Relaxed structures: Pm-3m ScPt(111) on P63/mmc Ti3SiC2(0001)

3 cells of ScPt(111) on 7 of Ti3SiC2(0001), with [11-2] along [5-4-10]; the film is strained by +0.9% and +0.9% in the plane and −0.6% along its normal. The learned potential PET-MAD placed the film on the substrate, for up to three pairs of terminations. DFT then relaxed up to 6 Å on each side of the interface, with the rest of the substrate held and the rest of the film rigid, and the same atoms of each slab alone.

The interface (28 C, 21 Pt, 21 Sc, 14 Si and 42 Ti atoms), relaxed in r2SCAN+rVV10:
126
Lattice="-1.5331 7.9661 0 -6.1323 -5.3107 0 0 0 43.2" pbc="T T F"
Ti -6.135 -1.77 7.157
Ti -3.068 -1.77 7.157
Ti -4.601 0.885 7.157
Ti -1.535 0.885 7.157
Ti -6.135 3.54 7.157
Ti -3.068 3.54 7.157
Ti -1.535 6.196 7.157
C -6.133 -3.542 8.202
C -4.6 -0.886 8.202
C -1.534 -0.886 8.202
C -6.133 1.769 8.202
C -3.067 1.769 8.202
C -4.6 4.424 8.202
C -1.534 4.424 8.202
Ti -4.601 -2.655 9.515
Ti -6.134 0 9.515
Ti -3.068 0 9.515
Ti -0.002 0 9.515
Ti -4.601 2.656 9.515
Ti -1.535 2.656 9.515
Ti -3.068 5.311 9.515
C -6.132 -1.772 10.792
C -3.066 -1.772 10.792
C -4.599 0.884 10.792
C -1.533 0.884 10.792
C -6.132 3.539 10.792
C -3.066 3.539 10.792
C -1.533 6.194 10.792
Ti -6.132 -3.541 11.89
Ti -4.599 -0.885 11.89
Ti -1.533 -0.885 11.89
Ti -6.132 1.77 11.89
Ti -3.066 1.77 11.89
Ti -4.599 4.426 11.89
Ti -1.533 4.426 11.89
Si -4.599 -2.655 13.914
Si -6.132 0 13.914
Si -3.066 0 13.914
Si 0 0 13.914
Si -4.599 2.655 13.914
Si -1.533 2.655 13.914
Si -3.066 5.311 13.914
Ti -6.132 -3.541 15.938
Ti -4.599 -0.885 15.938
Ti -1.533 -0.885 15.938
Ti -6.132 1.77 15.938
Ti -3.066 1.77 15.938
Ti -4.599 4.426 15.938
Ti -1.533 4.426 15.938
C -6.132 -1.77 17.047
C -3.066 -1.77 17.047
C -4.599 0.885 17.047
C -1.533 0.885 17.047
C -6.132 3.54 17.047
C -3.066 3.54 17.047
C -1.533 6.196 17.047
Ti -6.126 -5.297 18.313
Ti -6.128 -0.011 18.312
Ti -3.069 -0.015 18.315
Ti -4.611 2.664 18.311
Ti -1.521 2.663 18.315
Ti -3.079 5.311 18.311
Ti -4.602 -2.654 18.373
C -3.067 1.771 19.543
C -1.561 -0.891 19.572
C -6.13 1.798 19.574
C -1.515 4.409 19.575
C -6.108 -3.518 19.671
C -4.594 -0.916 19.668
C -4.635 4.439 19.668
Ti -4.595 0.889 20.642
Ti -1.54 0.892 20.643
Ti -3.071 3.539 20.645
Ti -1.539 6.198 20.599
Ti -3.036 -1.759 20.803
Ti -6.16 -1.743 20.81
Ti -6.139 3.509 20.801
Si -0.515 -0.395 22.712
Si -3.046 0.33 22.69
Si -6.218 0.623 22.702
Si -4.314 2.464 22.7
Si -1.829 2.518 22.685
Si -2.494 5.076 22.699
Si -4.604 -2.658 23.229
Pt -2.44 -1.484 24.034
Pt -6.698 -1.351 24.037
Pt -6.216 2.839 24.01
Sc -4.702 0.298 25.004
Sc -0.981 1.105 24.986
Sc -3.494 3.916 24.993
Pt -4.588 -2.674 25.735
Pt -1.531 6.204 25.876
Pt -3.074 1.775 26.489
Sc -5.758 2.706 26.846
Sc -2.506 -1.02 26.851
Sc -0.891 3.648 26.856
Pt -0.503 0.925 27.84
Pt -5.064 -0.008 27.881
Pt -3.597 4.427 27.853
Sc -4.572 -2.649 28.718
Sc -1.509 6.203 28.68
Sc -3.026 1.781 28.962
Pt -2.514 -0.878 29.707
Pt -5.581 2.663 29.707
Pt -0.981 3.548 29.707
Sc -5.07 0.007 30.649
Sc -0.47 0.893 30.649
Sc -3.537 4.433 30.649
Pt -4.559 -2.648 31.606
Pt -3.026 1.777 31.606
Pt -1.493 6.203 31.606
Sc -2.514 -0.879 32.485
Sc -5.58 2.661 32.485
Sc -0.981 3.546 32.485
Pt -5.071 0.005 33.453
Pt -0.472 0.891 33.453
Pt -3.538 4.431 33.453
Sc -4.558 -2.649 34.392
Sc -3.025 1.776 34.392
Sc -1.492 6.202 34.392
Pt -2.516 -0.879 35.218
Pt -5.582 2.661 35.218
Pt -0.983 3.546 35.218
Sc -5.07 0.009 36.116
Sc -0.471 0.894 36.116
Sc -3.537 4.435 36.116

The strained slab of Pm-3m ScPt(111) alone (21 Pt and 21 Sc atoms), relaxed in r2SCAN+rVV10:
42
Lattice="-1.5331 7.9661 0 -6.1323 -5.3107 0 0 0 25.6" pbc="T T F"
Pt -2.542 -0.873 6.985
Pt -5.608 2.667 6.985
Pt -1.009 3.553 6.985
Sc -5.09 0.01 7.449
Sc -0.491 0.895 7.449
Sc -3.557 4.436 7.449
Pt -4.58 -2.645 8.555
Pt -3.047 1.781 8.555
Pt -1.514 6.206 8.555
Sc -2.547 -0.871 9.448
Sc -5.613 2.67 9.448
Sc -1.014 3.555 9.448
Pt -5.125 0.022 10.333
Pt -0.525 0.907 10.332
Pt -3.591 4.448 10.332
Sc -4.591 -2.64 11.273
Sc -3.057 1.786 11.273
Sc -1.524 6.211 11.273
Pt -2.533 -0.873 12.228
Pt -5.6 2.667 12.228
Pt -1 3.552 12.228
Sc -5.088 0.012 13.17
Sc -0.489 0.897 13.17
Sc -3.555 4.437 13.17
Pt -4.578 -2.644 14.128
Pt -3.045 1.781 14.128
Pt -1.512 6.207 14.128
Sc -2.532 -0.875 15.006
Sc -5.599 2.665 15.006
Sc -0.999 3.551 15.006
Pt -5.09 0.01 15.974
Pt -0.491 0.895 15.974
Pt -3.557 4.435 15.974
Sc -4.577 -2.645 16.914
Sc -3.044 1.781 16.914
Sc -1.51 6.206 16.914
Pt -2.535 -0.875 17.74
Pt -5.601 2.665 17.74
Pt -1.002 3.551 17.74
Sc -5.089 0.013 18.637
Sc -0.49 0.898 18.637
Sc -3.556 4.439 18.637

The interface (28 C, 21 Pt, 21 Sc, 14 Si and 42 Ti atoms), relaxed in r2SCAN+rVV10:
126
Lattice="-1.5331 7.9661 0 -6.1323 -5.3107 0 0 0 43.2" pbc="T T F"
Si -6.128 -5.303 6.795
Si -4.595 -2.647 6.795
Si -6.128 0.008 6.795
Si -3.062 0.008 6.795
Si -4.595 2.663 6.795
Si -1.529 2.663 6.795
Si -3.062 5.319 6.795
Ti -6.132 -3.54 8.936
Ti -4.599 -0.884 8.936
Ti -1.533 -0.884 8.936
Ti -6.132 1.771 8.936
Ti -3.066 1.771 8.936
Ti -4.599 4.427 8.936
Ti -1.533 4.427 8.936
C -6.132 -1.771 10.054
C -3.066 -1.771 10.054
C -4.599 0.885 10.054
C -1.533 0.885 10.054
C -6.132 3.54 10.054
C -3.066 3.54 10.054
C -1.533 6.195 10.054
Ti -4.599 -2.655 11.329
Ti -6.132 0.001 11.329
Ti -3.066 0.001 11.329
Ti 0 0.001 11.329
Ti -4.599 2.656 11.329
Ti -1.533 2.656 11.329
Ti -3.066 5.311 11.329
C -6.132 -3.541 12.616
C -4.599 -0.885 12.616
C -1.533 -0.885 12.616
C -6.132 1.77 12.616
C -3.066 1.77 12.616
C -4.599 4.426 12.616
C -1.533 4.426 12.616
Ti -6.132 -1.77 13.725
Ti -3.066 -1.77 13.725
Ti -4.599 0.885 13.725
Ti -1.533 0.885 13.725
Ti -6.132 3.54 13.725
Ti -3.066 3.54 13.725
Ti -1.533 6.196 13.725
Si -4.599 -2.655 15.749
Si -6.132 0 15.749
Si -3.066 0 15.749
Si 0 0 15.749
Si -4.599 2.655 15.749
Si -1.533 2.655 15.749
Si -3.066 5.311 15.749
Ti -6.132 -1.77 17.773
Ti -3.066 -1.77 17.773
Ti -4.599 0.885 17.773
Ti -1.533 0.885 17.773
Ti -6.132 3.54 17.773
Ti -3.066 3.54 17.773
Ti -1.533 6.196 17.773
C -6.133 -3.548 18.871
C -4.6 -0.892 18.875
C -1.534 -0.889 18.876
C -6.133 1.765 18.878
C -3.07 1.766 18.87
C -4.598 4.422 18.877
C -1.53 4.423 18.871
Ti -4.6 -2.665 20.138
Ti -6.128 0.006 20.15
Ti -3.07 0.001 20.141
Ti -7.659 2.641 20.148
Ti -4.609 2.649 20.15
Ti -1.533 2.649 20.144
Ti -3.062 5.306 20.138
C -6.12 -1.78 21.435
C -1.545 0.872 21.433
C -3.067 3.55 21.433
C -3.067 -1.776 21.477
C -4.614 0.886 21.451
C -6.129 3.518 21.452
C -1.518 6.203 21.459
Ti -6.123 -3.561 22.481
Ti -4.595 -0.897 22.52
Ti -1.533 -0.896 22.518
Ti -3.077 1.761 22.488
Ti -4.6 4.416 22.517
Ti -1.531 4.425 22.482
Ti -6.12 1.761 22.631
Pt -4.853 -3.367 24.641
Pt -3.596 0.589 24.646
Pt -2.305 5.454 24.649
Sc -5.844 -0.832 25.282
Sc -0.883 0.16 25.267
Sc -4.035 3.344 25.278
Pt -3.064 -1.768 26.359
Pt -6.137 1.767 26.372
Pt -1.53 2.649 26.411
Sc -5.064 -3.509 27.279
Sc -3.556 0.83 27.281
Sc -2.092 5.322 27.283
Pt -5.643 -0.874 28.126
Pt -0.979 0.032 28.114
Pt -4.071 3.489 28.12
Sc -3.058 -1.779 29.08
Sc -6.127 1.766 29.099
Sc -1.524 2.649 29.11
Pt -5.106 -3.548 30.032
Pt -3.572 0.877 30.032
Pt -2.039 5.303 30.032
Sc -5.617 -0.893 30.974
Sc -1.017 -0.008 30.974
Sc -4.083 3.533 30.974
Pt -3.061 -1.778 31.931
Pt -6.127 1.763 31.931
Pt -1.528 2.648 31.931
Sc -5.104 -3.55 32.81
Sc -3.571 0.876 32.81
Sc -2.038 5.302 32.81
Pt -5.614 -0.892 33.778
Pt -1.015 -0.007 33.778
Pt -4.081 3.534 33.778
Sc -3.06 -1.779 34.717
Sc -6.126 1.761 34.717
Sc -1.527 2.646 34.717
Pt -5.104 -3.547 35.544
Pt -3.571 0.879 35.544
Pt -2.038 5.304 35.544
Sc -5.618 -0.892 36.441
Sc -1.019 -0.007 36.441
Sc -4.085 3.533 36.441

The interface (28 C, 21 Pt, 21 Sc, 14 Si and 42 Ti atoms), relaxed in r2SCAN+rVV10:
126
Lattice="-1.5331 7.9661 0 -6.1323 -5.3107 0 0 0 43.2" pbc="T T F"
Ti -6.135 -1.77 7.353
Ti -3.068 -1.77 7.353
Ti -4.601 0.885 7.353
Ti -1.535 0.885 7.353
Ti -6.135 3.54 7.353
Ti -3.068 3.54 7.353
Ti -1.535 6.196 7.353
C -6.133 -3.542 8.398
C -4.6 -0.886 8.398
C -1.534 -0.886 8.398
C -6.133 1.769 8.398
C -3.067 1.769 8.398
C -4.6 4.424 8.398
C -1.534 4.424 8.398
Ti -4.601 -2.655 9.711
Ti -6.134 0 9.711
Ti -3.068 0 9.711
Ti -0.002 0 9.711
Ti -4.601 2.656 9.711
Ti -1.535 2.656 9.711
Ti -3.068 5.311 9.711
C -6.132 -1.772 10.988
C -3.066 -1.772 10.988
C -4.599 0.884 10.988
C -1.533 0.884 10.988
C -6.132 3.539 10.988
C -3.066 3.539 10.988
C -1.533 6.194 10.988
Ti -6.132 -3.541 12.087
Ti -4.599 -0.885 12.087
Ti -1.533 -0.885 12.087
Ti -6.132 1.77 12.087
Ti -3.066 1.77 12.087
Ti -4.599 4.426 12.087
Ti -1.533 4.426 12.087
Si -4.599 -2.655 14.111
Si -6.132 0 14.111
Si -3.066 0 14.111
Si 0 0 14.111
Si -4.599 2.655 14.111
Si -1.533 2.655 14.111
Si -3.066 5.311 14.111
Ti -6.132 -3.541 16.134
Ti -4.599 -0.885 16.134
Ti -1.533 -0.885 16.134
Ti -6.132 1.77 16.134
Ti -3.066 1.77 16.134
Ti -4.599 4.426 16.134
Ti -1.533 4.426 16.134
C -6.132 -1.77 17.243
C -3.066 -1.77 17.243
C -4.599 0.885 17.243
C -1.533 0.885 17.243
C -6.132 3.54 17.243
C -3.066 3.54 17.243
C -1.533 6.196 17.243
Ti -4.601 -2.657 18.515
Ti -6.134 0.003 18.514
Ti -3.065 0.001 18.517
Ti -0.002 0 18.544
Ti -1.525 2.641 18.508
Ti -4.615 2.655 18.511
Ti -3.061 5.327 18.511
C -6.145 -3.547 19.834
C -4.601 -0.885 19.797
C -1.525 -0.887 19.833
C -6.136 1.783 19.838
C -3.073 1.757 19.764
C -4.611 4.436 19.765
C -1.52 4.429 19.767
Ti -3.068 3.544 20.774
Ti -6.138 -1.776 20.886
Ti -3.055 -1.765 20.896
Ti -4.608 0.9 20.894
Ti -1.576 0.853 20.96
Ti -6.148 3.595 20.959
Ti -1.488 6.184 20.958
Si -0.001 -0.001 22.845
Si -4.453 -2.259 22.958
Si -5.888 -0.323 22.954
Si -3.489 -0.057 22.958
Si -2.864 2.189 23.003
Si -4.365 4.021 23.002
Si -2.029 4.415 23.001
Sc -5.395 1.9 24.128
Sc -0.508 2.329 24.11
Sc -3.327 6.389 24.126
Pt -7.104 -0.175 25.146
Pt -3.979 -3.395 25.152
Pt -2.779 0.932 25.156
Sc -3.072 3.551 25.941
Sc -4.611 -0.889 25.98
Sc -7.659 2.659 26.068
Pt -5.14 1.806 26.903
Pt -0.516 2.593 26.89
Pt -3.496 6.202 26.897
Sc -4.096 -3.51 27.89
Sc -2.577 0.904 27.882
Sc -1.038 5.308 27.886
Pt -4.622 -0.853 28.807
Pt -0.007 0.012 28.789
Pt -3.1 3.572 28.844
Sc -2.074 -1.737 29.735
Sc -5.14 1.804 29.735
Sc -0.541 2.689 29.735
Pt -4.118 -3.507 30.678
Pt -2.585 0.919 30.678
Pt -1.052 5.344 30.678
Sc -4.627 -0.849 31.596
Sc -0.027 0.036 31.596
Sc -3.093 3.577 31.596
Pt -2.072 -1.731 32.61
Pt -5.139 1.81 32.61
Pt -0.539 2.695 32.61
Sc -4.114 -3.501 33.46
Sc -2.581 0.924 33.46
Sc -1.048 5.35 33.46
Pt -4.624 -0.844 34.301
Pt -0.025 0.041 34.301
Pt -3.091 3.582 34.301
Sc -2.068 -1.731 35.475
Sc -5.135 1.809 35.475
Sc -0.535 2.694 35.475
Pt -4.114 -3.501 35.936
Pt -2.581 0.925 35.936
Pt -1.047 5.35 35.936

The strained slab of Pm-3m ScPt(111) alone (21 Pt and 21 Sc atoms), relaxed in r2SCAN+rVV10:
42
Lattice="-1.5331 7.9661 0 -6.1323 -5.3107 0 0 0 25.6" pbc="T T F"
Sc -6.609 -2.673 6.933
Sc -5.076 1.753 6.933
Sc -3.543 6.179 6.933
Pt -7.113 -0.02 7.865
Pt -2.513 0.865 7.865
Pt -5.58 4.405 7.865
Sc -4.557 -0.905 8.692
Sc -7.624 2.635 8.692
Sc -3.024 3.52 8.692
Pt -6.605 -2.674 9.568
Pt -5.072 1.751 9.568
Pt -3.538 6.177 9.568
Sc -7.136 -0.012 10.583
Sc -2.537 0.873 10.583
Sc -5.603 4.413 10.583
Pt -4.59 -0.894 11.499
Pt -7.656 2.646 11.499
Pt -3.057 3.531 11.499
Sc -2.058 -1.772 12.434
Sc -5.124 1.769 12.434
Sc -0.524 2.654 12.434
Pt -4.102 -3.542 13.376
Pt -2.569 0.884 13.376
Pt -1.035 5.309 13.376
Sc -4.61 -0.884 14.294
Sc -0.011 0.001 14.294
Sc -3.077 3.542 14.294
Pt -2.056 -1.766 15.309
Pt -5.122 1.775 15.309
Pt -0.523 2.66 15.309
Sc -4.098 -3.536 16.158
Sc -2.565 0.889 16.158
Sc -1.031 5.315 16.158
Pt -4.608 -0.879 16.999
Pt -0.008 0.006 16.999
Pt -3.074 3.547 16.999
Sc -2.052 -1.766 18.174
Sc -5.118 1.774 18.174
Sc -0.519 2.659 18.174
Pt -4.097 -3.536 18.634
Pt -2.564 0.89 18.634
Pt -1.031 5.315 18.634
